Relaxed structures from a DFT study of interstitial H near the interface of HfO2 on In-terminated InP(001)

They can include metastable forms and reference structures, such as a clean host or a free molecule. Learned potentials proposed many of the starting structures, and made any amorphous part.

A periodic cell (H3Hf40In48O91P40, net moment 1 μB), relaxed in HSE06:
222
Lattice="11.8136 0 0 0 11.8136 0 -0.8021 0.7051 27.9106" pbc="T T T"
O 1.306 1.674 0.185
In 9.199 5.412 0.183
In 5.308 9.404 0.341
In 11.439 9.055 0.425
H 9.777 10.539 0.549
In 8.83 0.279 0.656
In 11.564 3.285 0.767
In 2.7 0.194 1.154
P 7.049 4.559 1.53
P 4.017 7.645 1.631
P 1.393 4.919 1.731
P 9.941 7.49 1.677
P 7.004 10.642 1.778
P 4.286 1.948 1.866
P 1.036 10.445 2.053
P 10.076 1.82 2.168
In 5.577 6.09 3.021
In 8.488 9.057 3.148
In 11.525 6.145 3.212
In 5.61 0.272 3.333
In 8.398 3.296 3.321
In 2.663 3.374 3.285
In 2.638 8.964 3.358
In 11.474 0.216 3.518
P 7.014 7.558 4.614
P 9.996 4.711 4.727
P 4.099 10.558 4.742
P 7.057 1.727 4.821
P 1.244 1.766 4.754
P 4.178 4.762 4.751
P 1.119 7.57 4.809
P 9.931 10.479 4.77
In 2.64 0.234 6.237
In 8.532 0.199 6.241
In 5.566 3.222 6.233
In 11.468 3.187 6.18
In 2.643 6.134 6.248
In 8.499 6.159 6.182
In 5.593 9.037 6.164
In 11.461 9.075 6.243
P 4.1 1.731 7.693
P 10.038 1.665 7.686
P 1.128 4.655 7.667
P 7.055 4.671 7.709
P 4.108 7.62 7.71
P 9.986 7.59 7.686
P 7.066 10.497 7.672
P 1.136 10.569 7.693
In 8.542 3.146 9.127
In 2.591 3.197 9.142
In 11.471 6.122 9.148
In 5.59 12.015 9.074
In 5.558 6.125 9.195
In 8.543 9.044 9.183
In 2.594 9.076 9.169
In 11.481 12.005 9.214
P 7.069 1.626 10.574
P 1.139 1.736 10.639
P 10.018 4.614 10.594
P 4.113 10.582 10.56
P 4.004 4.687 10.662
P 1.105 7.599 10.651
P 7.08 7.563 10.658
P 10.066 10.439 10.694
In 5.516 3.105 11.944
In 5.574 9.102 12.013
In 8.528 11.92 12.046
In 2.655 12.063 12.016
In -0.276 3.266 12.125
In 8.556 6.03 12.106
In 2.496 6.149 12.209
In -0.351 8.926 12.302
P 9.989 1.685 13.418
P 6.972 4.524 13.424
P 4.091 7.723 13.521
P 1.296 10.554 13.503
P 4.146 1.664 13.568
P 7.034 10.493 13.563
P 9.972 7.339 13.736
P 0.947 4.782 13.767
In 2.826 3.445 14.734
In 11.335 11.865 14.693
In 8.291 2.893 14.818
In 5.601 6.14 14.765
In 8.392 8.89 14.991
In 5.756 12.114 15.032
In 2.967 9.405 15.061
O 10.169 10.185 15.171
O 3.986 5.077 15.589
In 11.009 5.999 15.763
O 7.189 1.502 15.912
O 9.471 4.298 15.859
O 7.058 7.172 15.87
O 4.468 10.647 16.003
H 2.16 8.919 16.497
O -0.399 7.927 16.721
O -0.215 11.815 16.75
O 2.521 3.076 16.785
Hf 10.709 9.851 17.044
O 0.956 5.639 17.122
O 8.606 9.037 17.144
Hf 3.123 5.101 17.42
O 5.055 1.147 17.627
O 6.991 3.605 17.71
Hf 8.922 4.069 17.759
O 6.811 11.232 17.788
O 9.099 2.027 17.897
O 10.263 5.729 17.885
O 2.998 7.103 17.852
Hf 7.184 7.4 17.853
Hf 4.832 10.853 17.944
O -0.043 2.794 17.953
Hf 7.09 1.51 18.145
Hf 3.387 2.015 18.239
Hf 0.977 7.54 18.206
O 4.391 3.854 18.348
O 5.813 8.803 18.255
O 0.606 9.536 18.319
O 9.753 11.102 18.326
Hf 10.911 1.063 18.379
O 5.479 6.314 18.387
O 2.928 11.781 18.422
Hf 0.073 4.531 18.779
O 7.851 5.592 18.903
Hf 8.095 10.171 19.034
O 2.041 4.824 19.195
Hf 5.984 4.553 19.441
Hf 4.249 7.664 19.416
O 8.501 7.964 19.384
O 3.984 9.773 19.533
O 9.928 4.132 19.572
O 0.44 11.876 19.614
Hf 1.867 10.43 19.667
O -0.21 6.832 19.844
O 6.29 2.572 19.852
O 2.138 8.175 19.942
O 7.705 12.258 19.898
Hf 9.514 6.306 19.977
O 3.076 2.457 20.156
O 10.389 1.465 20.506
O 4.143 5.61 20.515
O 6.79 9.801 20.633
O 9.481 10.116 20.617
O 4.997 12.096 20.704
O 0.303 4.046 20.769
Hf 2.306 4.29 21.154
O 0.553 9.876 21.333
Hf 10.951 11.445 21.252
Hf 6.745 1.381 21.405
Hf 10.224 3.271 21.439
O 4.827 7.998 21.38
O 6.481 4.996 21.478
Hf 4.968 10.198 21.457
O 2.841 11.055 21.51
O 9.287 5.193 21.688
Hf 1.003 7.768 21.684
Hf 3.378 1.245 21.768
O 8.23 2.724 22.04
Hf 8.197 9.874 22.136
O 1.976 2.673 22.315
O 1.842 5.971 22.348
Hf 5.004 6.132 22.335
O 4.99 2.095 22.541
O 8.169 7.961 22.518
O 6.694 11.363 22.632
O 0.438 12.237 22.611
O 9.666 11.19 22.84
O -0.51 7.705 22.868
O 3.924 4.544 23.101
O 2.206 8.694 23.051
O -0.622 3.358 23.212
Hf 7.844 4.588 23.15
Hf 1.637 10.668 23.263
O 4.609 10.116 23.449
O 2.727 0.743 23.756
Hf 0.768 2.04 23.904
O 6.511 6.052 23.854
O 4.02 6.822 24.144
O 9.098 5.909 24.249
O 6.542 3.26 24.33
O 8.051 9.816 24.284
O -0.057 10.009 24.283
Hf 4.595 2.993 24.419
Hf 2.26 5.656 24.423
Hf 8.065 7.706 24.497
O 8.942 3.414 24.595
Hf 6.243 10.834 24.643
O 10.835 0.88 24.74
O 2.217 3.58 24.671
O 0.234 5.898 24.701
Hf -0.107 8.023 24.772
Hf 9.885 10.787 24.806
O 6.018 8.46 24.85
Hf 3.726 8.787 24.873
O 5.224 0.87 24.955
Hf 10.489 4.622 25.037
O 2.45 10.367 25.131
O 9.841 8.518 25.333
O 7.935 11.99 25.307
O 1.921 7.634 25.409
Hf 7.785 2.122 25.601
O -0.041 3.152 25.748
Hf 5.534 6.522 25.73
Hf 3.396 12.076 25.794
O 1.441 1.194 25.917
O 4.95 4.603 25.96
O 4.809 10.404 26.148
O 3.716 2.372 26.397
O 7.396 6.785 26.39
Hf -0.625 1.214 26.627
Hf 1.85 3.243 26.653
O 2.203 5.212 26.67
O 4.184 7.689 26.672
O 10.705 11.055 26.733
O 9.364 1.943 26.959
O 10.078 5.066 26.973
O 6.741 2.291 27.312
O 0.03 8.083 27.259
In 2.112 7.126 27.548
H -0.537 7.343 27.52
In 5.125 3.496 27.835
O 3.12 11.639 27.776

A periodic cell (H3Hf40In48O91P40, net moment 1 μB), relaxed in HSE06:
222
Lattice="11.8136 0 0 0 11.8136 0 -0.8021 0.7051 27.9106" pbc="T T T"
O 1.311 1.691 0.179
In 11.656 8.806 0.207
In 5.267 9.291 0.284
In 9.009 5.565 0.399
In 8.558 0.178 0.67
In 11.393 3.15 0.725
In 2.686 0.156 1.132
P 6.946 4.532 1.61
P 3.94 7.598 1.641
P 1.233 4.825 1.698
P 9.965 7.604 1.679
P 4.245 1.93 1.878
P 6.846 10.549 1.871
P 0.979 10.391 1.959
P 9.916 1.682 2.138
In 5.476 6.081 3.068
In 11.465 6.122 3.2
In 8.432 9.043 3.19
In 2.558 3.333 3.252
In 2.561 8.959 3.34
In 5.505 0.249 3.386
In 8.344 3.23 3.351
In 11.416 0.143 3.462
P 6.959 7.524 4.631
P 1.16 1.71 4.724
P 4.08 4.712 4.743
P 9.935 4.684 4.716
P 1.062 7.547 4.8
P 4.007 10.524 4.772
P 9.885 10.454 4.786
P 6.984 1.692 4.852
In 2.554 0.211 6.245
In 5.492 3.204 6.24
In 11.416 3.157 6.162
In 2.584 6.119 6.244
In 8.442 6.119 6.192
In 5.536 9.019 6.171
In 8.486 0.178 6.253
In 11.413 9.04 6.25
P 4.031 1.708 7.692
P 9.991 1.652 7.689
P 1.075 4.629 7.656
P 6.991 4.646 7.716
P 4.057 7.596 7.712
P 9.932 7.559 7.687
P 1.073 10.542 7.708
P 7.018 10.476 7.675
In 8.495 3.133 9.13
In 2.543 3.188 9.145
In 11.43 6.103 9.145
In 5.542 12.005 9.068
In 5.512 6.114 9.203
In 8.5 9.027 9.184
In 2.552 9.062 9.172
In 11.434 11.995 9.222
P 7.022 1.615 10.572
P 1.098 1.726 10.642
P 9.977 4.602 10.593
P 1.066 7.582 10.649
P 4.074 10.571 10.558
P 3.96 4.676 10.666
P 7.04 7.553 10.662
P 10.023 10.427 10.694
In 5.482 3.104 11.948
In 5.544 9.103 12.014
In 8.491 11.915 12.043
In 2.626 12.06 12.015
In -0.309 3.264 12.126
In 8.531 6.031 12.108
In 2.466 6.149 12.215
In 11.434 8.923 12.298
P 9.958 1.681 13.409
P 6.947 4.526 13.421
P 4.064 7.725 13.524
P 1.274 10.547 13.498
P 4.116 1.663 13.572
P 7.006 10.493 13.564
P 9.952 7.343 13.734
P 0.92 4.778 13.771
In 2.807 3.452 14.742
In 11.317 11.87 14.68
In 8.278 2.906 14.815
In 5.594 6.156 14.762
In 8.381 8.903 14.991
In 5.743 12.129 15.031
In 2.956 9.416 15.064
O 10.157 10.192 15.169
O 3.979 5.085 15.574
O 9.47 4.311 15.841
In 11.023 6.016 15.755
O 7.186 1.508 15.905
O 7.049 7.193 15.866
O 4.466 10.652 16.003
H 2.155 8.946 16.508
O -0.386 7.944 16.716
O -0.212 11.825 16.734
O 2.527 3.094 16.794
Hf 10.714 9.861 17.04
O 0.977 5.661 17.114
O 8.61 9.046 17.144
Hf 3.144 5.127 17.417
O 5.066 1.161 17.614
O 7.008 3.623 17.694
Hf 8.938 4.081 17.744
O 3.016 7.128 17.845
Hf 7.197 7.421 17.849
O 6.82 11.246 17.792
O 9.108 2.039 17.883
O -0.046 2.814 17.937
O 10.281 5.739 17.867
Hf 4.841 10.87 17.94
Hf 7.1 1.527 18.139
Hf 3.405 2.036 18.24
Hf 0.995 7.564 18.206
O 4.411 3.874 18.338
O 5.829 8.822 18.269
O 0.612 9.557 18.321
O 9.763 11.114 18.323
Hf 10.922 1.075 18.364
O 5.488 6.332 18.373
O 2.943 11.802 18.421
Hf 0.095 4.55 18.764
O 7.87 5.613 18.885
Hf 8.106 10.193 19.045
O 2.063 4.85 19.187
Hf 6.003 4.578 19.43
Hf 4.263 7.684 19.417
O 8.517 7.984 19.389
O 3.998 9.797 19.534
O 9.942 4.152 19.562
O 0.453 11.898 19.602
Hf 1.882 10.452 19.669
O 6.303 2.6 19.839
O -0.197 6.844 19.83
O 2.153 8.199 19.937
O 7.723 12.287 19.889
Hf 9.541 6.328 19.96
O 3.102 2.481 20.157
O 10.402 1.485 20.492
O 4.175 5.627 20.514
O 9.492 10.15 20.624
O 0.33 4.059 20.749
O 6.813 9.832 20.652
O 5.024 12.129 20.708
Hf 2.333 4.322 21.145
Hf 10.975 11.468 21.248
O 0.576 9.909 21.336
Hf 6.776 1.421 21.403
Hf 10.242 3.289 21.406
O 4.856 8.021 21.372
Hf 4.987 10.226 21.447
O 6.526 5.041 21.465
O 2.864 11.1 21.506
O 9.34 5.232 21.689
Hf 1.034 7.801 21.715
Hf 3.418 1.282 21.772
O 8.258 2.771 22.009
Hf 8.221 9.923 22.16
O 2.021 2.713 22.321
O 1.892 5.996 22.343
Hf 5.051 6.164 22.334
O 5.03 2.14 22.547
O 8.204 8.017 22.563
O 6.75 11.441 22.629
O 0.459 12.272 22.604
O 9.715 11.203 22.849
O -0.445 7.76 22.915
O 2.291 8.754 23.007
O 3.978 4.583 23.11
Hf 7.875 4.645 23.14
O -0.545 3.409 23.174
Hf 1.658 10.694 23.26
O 4.696 10.16 23.443
O 2.728 0.769 23.758
Hf 0.843 2.045 23.913
O 6.555 6.076 23.866
O 4.091 6.859 24.138
O 9.156 5.961 24.254
O 8.06 9.89 24.321
O -0.01 10.055 24.332
Hf 4.646 3.033 24.443
O 6.6 3.31 24.374
Hf 2.347 5.688 24.414
O 9.009 3.473 24.509
Hf 8.109 7.756 24.535
Hf 6.284 10.96 24.638
O 10.869 0.921 24.74
O 2.304 3.595 24.687
O 0.318 5.946 24.667
Hf 10.626 4.626 24.806
Hf 3.8 8.826 24.85
Hf 9.911 10.828 24.823
O 5.203 0.928 24.939
Hf -0.041 8.075 24.87
O 6.067 8.457 24.86
O 2.508 10.39 25.115
O 7.988 12.148 25.226
O 2.023 7.645 25.343
O 9.864 8.607 25.362
Hf 7.909 2.244 25.641
O 0.028 3.192 25.69
Hf 5.569 6.571 25.752
Hf 3.411 12.101 25.809
O 1.462 1.214 25.931
O 4.955 4.645 25.969
O 4.87 10.462 26.135
O 3.734 2.396 26.446
O 7.423 6.799 26.446
Hf -0.605 1.258 26.627
Hf 1.865 3.289 26.666
O 2.212 5.252 26.682
O 4.241 7.785 26.691
O 10.637 11.125 26.791
O 10.338 5.182 26.872
O 9.517 2.264 26.953
H 10.855 5.969 27.104
O 0.127 8.091 27.079
O 6.747 2.329 27.309
In 2.006 7.175 27.523
In 5.105 3.51 27.834
H 8.506 11.349 27.802
O 3.122 11.596 27.77

A periodic cell (H3Hf40In48O91P40, charge -1), relaxed in HSE06:
222
Lattice="11.8136 0 0 0 11.8136 0 -0.8021 0.7051 27.9106" pbc="T T T"
O 1.309 1.687 0.199
In 11.69 8.819 0.262
In 5.732 9.005 0.282
In 7.871 6.999 0.427
In 8.568 0.217 0.703
In 11.469 3.149 0.675
In 2.821 0.09 1.102
P 6.986 4.697 1.546
P 3.962 7.656 1.626
P 1.216 4.885 1.654
P 9.986 7.679 1.748
P 4.24 1.993 1.849
P 1.004 10.469 1.956
P 6.843 10.674 1.955
P 9.926 1.788 2.111
In 5.434 6.103 3.05
In 2.544 3.391 3.213
In 11.458 6.147 3.197
In 8.476 9.185 3.226
In 8.354 3.374 3.288
In 2.585 8.997 3.308
In 11.438 0.246 3.433
In 5.518 0.37 3.42
P 6.964 7.587 4.6
P 1.174 1.782 4.731
P 9.942 4.743 4.739
P 4.058 4.753 4.745
P 7.014 1.826 4.844
P 1.065 7.603 4.784
P 4.009 10.591 4.763
P 9.931 10.57 4.813
In 5.545 9.073 6.139
In 2.558 0.257 6.24
In 8.485 0.272 6.243
In 11.419 3.21 6.169
In 5.49 3.276 6.244
In 2.578 6.177 6.234
In 8.427 6.197 6.177
In 11.428 9.099 6.242
P 9.996 1.71 7.706
P 4.037 1.755 7.692
P 1.079 4.683 7.663
P 6.994 4.711 7.723
P 4.064 7.649 7.702
P 9.937 7.616 7.68
P 7.024 10.536 7.655
P 1.081 10.592 7.719
In 5.542 0.23 9.062
In 2.542 3.228 9.141
In 8.487 3.185 9.131
In 11.424 6.149 9.141
In 5.506 6.165 9.203
In 2.557 9.099 9.17
In 8.497 9.079 9.168
In 11.43 12.033 9.226
P 7.024 1.648 10.574
P 1.101 1.762 10.645
P 9.977 4.642 10.597
P 4.082 10.603 10.561
P 3.961 4.71 10.668
P 1.067 7.616 10.652
P 7.043 7.596 10.659
P 10.02 10.459 10.699
In 5.477 3.127 11.948
In 5.543 9.128 12.021
In 8.483 11.939 12.049
In 2.622 12.083 12.013
In -0.318 3.287 12.128
In 8.522 6.063 12.107
In 2.458 6.17 12.216
In 11.425 8.945 12.3
P 9.958 1.695 13.417
P 6.943 4.546 13.421
P 4.062 7.737 13.522
P 1.27 10.569 13.498
P 4.117 1.675 13.573
P 7.004 10.509 13.576
P 9.951 7.352 13.739
P 0.917 4.792 13.776
In 2.796 3.45 14.745
In 11.31 11.877 14.695
In 8.264 2.914 14.812
In 5.577 6.16 14.771
In 8.375 8.904 14.996
In 5.724 12.129 15.05
In 2.94 9.418 15.062
O 10.161 10.188 15.172
O 3.967 5.078 15.579
O 9.467 4.301 15.846
In 11.015 5.999 15.764
O 7.187 1.502 15.897
O 7.044 7.188 15.865
O 4.454 10.637 16.007
H 2.133 8.923 16.491
O -0.392 7.919 16.721
O -0.202 11.807 16.744
O 2.518 3.067 16.793
Hf 10.719 9.842 17.042
O 0.971 5.632 17.125
O 8.612 9.025 17.143
Hf 3.131 5.1 17.426
O 5.058 1.136 17.592
O 7.011 3.599 17.686
Hf 8.943 4.054 17.752
O 3.004 7.102 17.842
O 6.815 11.221 17.777
O 9.107 2.012 17.886
O -0.055 2.791 17.942
O 10.278 5.712 17.874
Hf 7.199 7.397 17.852
Hf 4.835 10.845 17.947
Hf 7.098 1.5 18.13
Hf 3.401 2.008 18.242
Hf 0.985 7.532 18.221
O 4.407 3.842 18.327
O 5.831 8.797 18.269
O 0.611 9.527 18.323
O 9.761 11.093 18.314
Hf 10.921 1.049 18.38
O 5.488 6.303 18.361
O 2.942 11.775 18.427
Hf 0.09 4.523 18.779
O 7.869 5.585 18.887
Hf 8.104 10.174 19.044
O 2.059 4.81 19.197
Hf 6.002 4.542 19.417
Hf 4.259 7.649 19.412
O 8.519 7.955 19.386
O 3.987 9.758 19.526
O 9.941 4.123 19.572
O 0.455 11.865 19.607
Hf 1.879 10.415 19.681
O 6.289 2.557 19.817
O -0.208 6.804 19.835
O 2.145 8.161 19.941
O 7.72 12.25 19.87
Hf 9.533 6.295 19.976
O 3.108 2.447 20.161
O 10.409 1.452 20.5
O 4.164 5.597 20.489
O 6.819 9.792 20.649
O 9.495 10.131 20.617
O 5.017 12.079 20.682
O 0.326 4.021 20.76
Hf 2.335 4.278 21.165
O 0.572 9.871 21.336
Hf 10.985 11.436 21.264
Hf 6.763 1.379 21.391
Hf 10.252 3.254 21.424
O 6.515 4.979 21.439
O 4.862 7.977 21.357
Hf 4.989 10.183 21.44
O 2.861 11.059 21.511
O 9.338 5.189 21.698
Hf 1.044 7.772 21.743
Hf 3.405 1.236 21.781
O 8.248 2.724 21.975
Hf 8.23 9.884 22.158
O 2.006 2.661 22.321
Hf 5.032 6.103 22.312
O 1.873 5.953 22.353
O 5.031 2.069 22.543
O 8.236 7.973 22.545
O 6.76 11.409 22.608
O 0.469 12.232 22.614
O -0.424 7.724 22.945
O 9.723 11.162 22.857
O 2.324 8.735 22.992
O 3.954 4.511 23.063
Hf 7.861 4.57 23.129
O -0.539 3.355 23.193
Hf 1.667 10.66 23.291
O 4.712 10.119 23.427
O 2.732 0.738 23.773
O 6.546 6.014 23.82
Hf 0.85 1.998 23.943
O 4.074 6.796 24.093
O 9.127 5.889 24.272
O 8.058 9.843 24.308
O -0.005 10.002 24.346
O 6.587 3.262 24.356
Hf 2.319 5.644 24.431
Hf 4.63 2.96 24.45
O 9.005 3.377 24.456
Hf 8.105 7.71 24.52
Hf 6.288 10.929 24.626
O 2.293 3.545 24.699
O 0.286 5.891 24.71
O 10.919 0.865 24.762
Hf 10.593 4.561 24.845
O 6.065 8.376 24.815
Hf 3.809 8.771 24.836
Hf 9.917 10.781 24.837
Hf -0.055 8.022 24.925
O 5.223 0.885 24.959
O 2.531 10.347 25.126
O 7.993 12.095 25.221
O 2.015 7.59 25.309
O 9.843 8.56 25.372
Hf 7.905 2.191 25.639
O 0.018 3.17 25.744
Hf 5.572 6.48 25.682
O 4.927 4.578 25.917
Hf 3.452 12.027 25.895
O 1.484 1.167 25.985
O 4.909 10.381 26.101
O 7.427 6.73 26.423
O 3.751 2.355 26.454
O 4.218 7.652 26.622
Hf -0.588 1.199 26.664
Hf 1.887 3.246 26.693
O 2.208 5.217 26.695
O 10.613 11.081 26.799
O 9.496 2.122 26.939
O 10.01 4.963 26.852
H 9.224 5.525 26.921
O 0.219 8.218 27.077
O 6.754 2.35 27.309
In 2.02 7.167 27.533
In 5.133 3.554 27.842
O 3.286 11.533 27.815
H 8.488 11.34 27.879

A periodic cell (H3Hf40In48O91P40, charge -1), relaxed in HSE06:
222
Lattice="11.8136 0 0 0 11.8136 0 -0.8021 0.7051 27.9106" pbc="T T T"
O 1.468 1.545 0.141
In 11.577 8.84 0.21
In 5.245 9.137 0.206
In 8.937 5.519 0.472
In 10.819 3.467 0.639
In 8.453 0.138 0.687
In 2.719 0.078 1.121
P 3.861 7.54 1.644
P 6.853 4.542 1.662
P 1.094 4.692 1.663
P 9.899 7.606 1.686
P 4.255 1.871 1.906
P 6.769 10.455 1.854
P 0.975 10.347 1.973
P 9.867 1.609 2.128
In 5.376 6.047 3.098
In 2.509 3.263 3.2
In 11.435 6.118 3.171
In 8.388 9.018 3.201
In 8.287 3.158 3.334
In 11.385 0.103 3.436
In 5.484 0.185 3.395
In 2.525 8.907 3.354
P 6.906 7.489 4.638
P 1.115 1.673 4.719
P 9.893 4.649 4.684
P 3.997 4.652 4.75
P 1.02 7.505 4.818
P 9.854 10.425 4.794
P 3.971 10.478 4.79
P 6.943 1.643 4.874
In 11.377 3.136 6.139
In 2.517 0.183 6.237
In 5.444 3.168 6.233
In 8.408 6.079 6.171
In 5.507 8.985 6.183
In 2.54 6.077 6.255
In 11.372 9.008 6.252
In 8.466 11.964 6.26
P 9.968 1.633 7.694
P 3.993 1.675 7.7
P 1.031 4.593 7.667
P 6.956 4.613 7.71
P 9.893 7.52 7.688
P 4.022 7.56 7.72
P 6.992 10.449 7.684
P 1.041 10.512 7.711
In 8.468 3.113 9.126
In 2.514 3.163 9.147
In 11.4 6.079 9.147
In 5.518 11.984 9.068
In 5.491 6.088 9.202
In 2.528 9.039 9.172
In 8.477 9.001 9.184
In 11.413 11.976 9.221
P 6.998 1.596 10.576
P 9.952 4.58 10.6
P 4.055 10.549 10.562
P 1.078 1.703 10.652
P 3.938 4.653 10.671
P 7.018 7.529 10.667
P 1.044 7.56 10.651
P 10.002 10.406 10.695
In 5.466 3.089 11.956
In 5.531 9.089 12.018
In 8.476 11.901 12.041
In 2.618 12.046 12.02
In -0.324 3.25 12.129
In 8.52 6.019 12.114
In 2.454 6.136 12.218
In 11.422 8.911 12.297
P 9.944 1.667 13.408
P 6.935 4.515 13.425
P 4.054 7.713 13.53
P 1.269 10.53 13.501
P 4.103 1.652 13.585
P 6.995 10.483 13.568
P 9.947 7.333 13.736
P 0.911 4.763 13.775
In 11.316 11.865 14.676
In 8.277 2.905 14.82
In 2.803 3.451 14.756
In 5.597 6.155 14.768
In 8.385 8.902 14.993
In 5.743 12.126 15.041
In 2.959 9.413 15.072
O 10.162 10.186 15.168
O 3.981 5.083 15.574
O 9.477 4.306 15.833
In 11.038 6.017 15.759
O 7.195 1.499 15.902
O 7.053 7.196 15.863
O 4.475 10.643 16.011
H 2.156 8.956 16.516
O -0.365 7.944 16.713
O -0.196 11.821 16.727
O 2.539 3.102 16.807
Hf 10.731 9.859 17.04
O 1.002 5.666 17.112
O 8.625 9.04 17.14
Hf 3.172 5.137 17.43
O 5.084 1.163 17.609
O 7.028 3.625 17.684
Hf 8.956 4.08 17.74
O 3.038 7.141 17.845
Hf 7.217 7.423 17.85
O 6.838 11.248 17.795
O 9.126 2.038 17.876
O -0.031 2.816 17.932
O 10.3 5.735 17.851
Hf 4.859 10.873 17.949
Hf 7.116 1.532 18.142
Hf 3.425 2.038 18.244
Hf 1.016 7.564 18.211
O 4.434 3.876 18.342
O 5.857 8.823 18.281
O 0.627 9.555 18.324
O 9.778 11.115 18.313
Hf 10.94 1.075 18.363
O 5.501 6.333 18.356
O 2.964 11.805 18.42
Hf 0.118 4.553 18.761
O 7.887 5.617 18.883
Hf 8.123 10.195 19.052
O 2.084 4.875 19.192
Hf 6.018 4.595 19.445
Hf 4.283 7.686 19.425
O 8.539 7.987 19.387
O 4.016 9.798 19.531
O 9.964 4.158 19.556
O 0.476 11.899 19.591
Hf 1.904 10.45 19.673
O 6.327 2.616 19.836
O -0.184 6.837 19.819
O 2.17 8.2 19.945
O 7.742 12.298 19.887
Hf 9.562 6.328 19.959
O 3.117 2.487 20.149
O 10.428 1.488 20.481
O 4.221 5.64 20.508
O 9.518 10.164 20.621
O 0.354 4.065 20.741
O 6.84 9.838 20.657
O 5.048 12.14 20.696
Hf 2.352 4.345 21.158
Hf 11.008 11.475 21.249
O 0.61 9.92 21.334
Hf 6.797 1.443 21.406
Hf 10.261 3.289 21.405
O 4.863 8.04 21.379
O 6.554 5.069 21.468
Hf 5.014 10.236 21.455
O 2.899 11.095 21.501
O 9.375 5.241 21.684
Hf 1.056 7.797 21.736
Hf 3.453 1.295 21.77
O 8.281 2.783 22.005
Hf 8.251 9.952 22.168
O 2.067 2.732 22.324
O 1.954 6.016 22.33
Hf 5.078 6.187 22.358
O 5.061 2.168 22.536
O 8.239 8.051 22.566
O 6.76 11.458 22.615
O 0.492 12.283 22.598
O 9.745 11.236 22.841
O -0.439 7.804 22.911
O -0.506 3.403 23.145
O 4.026 4.613 23.126
O 2.253 8.737 23.078
Hf 7.903 4.674 23.152
Hf 1.698 10.715 23.262
O 4.714 10.161 23.443
O 2.775 0.766 23.728
Hf 0.879 2.05 23.914
O 6.582 6.097 23.869
O 9.191 5.996 24.224
O 4.12 6.903 24.174
O 8.095 9.942 24.325
O 0.029 10.106 24.342
O 6.629 3.35 24.382
Hf 4.668 3.066 24.456
O 9.049 3.52 24.504
Hf 2.404 5.712 24.494
Hf 8.162 7.796 24.541
O 0.402 5.995 24.573
Hf 6.311 11.003 24.632
O 2.357 3.609 24.692
Hf 10.691 4.683 24.746
O 10.887 0.952 24.75
O 6.138 8.474 24.836
Hf 9.95 10.881 24.827
O 5.219 0.968 24.924
Hf 0.037 8.127 24.862
Hf 3.83 8.852 24.903
O 2.534 10.409 25.117
O 8.007 12.219 25.198
O 9.916 8.654 25.327
O 2.064 7.658 25.486
Hf 7.935 2.302 25.652
O 0.056 3.203 25.668
O 1.488 1.216 25.849
Hf 5.632 6.621 25.776
Hf 3.436 12.122 25.81
O 4.959 4.688 25.971
O 4.911 10.5 26.101
O 3.753 2.404 26.471
O 7.478 6.814 26.457
Hf -0.6 1.34 26.653
Hf 1.867 3.266 26.679
O 2.22 5.241 26.697
O 10.59 5.291 26.703
O 4.414 7.924 26.739
O 10.624 11.189 26.815
O 9.54 2.392 26.963
H 10.791 6.203 26.955
O 0.002 8.067 27.083
O 6.742 2.353 27.309
In 1.707 7.007 27.718
H 8.396 11.381 27.697
O 3.141 11.527 27.741
In 5.098 3.537 27.846
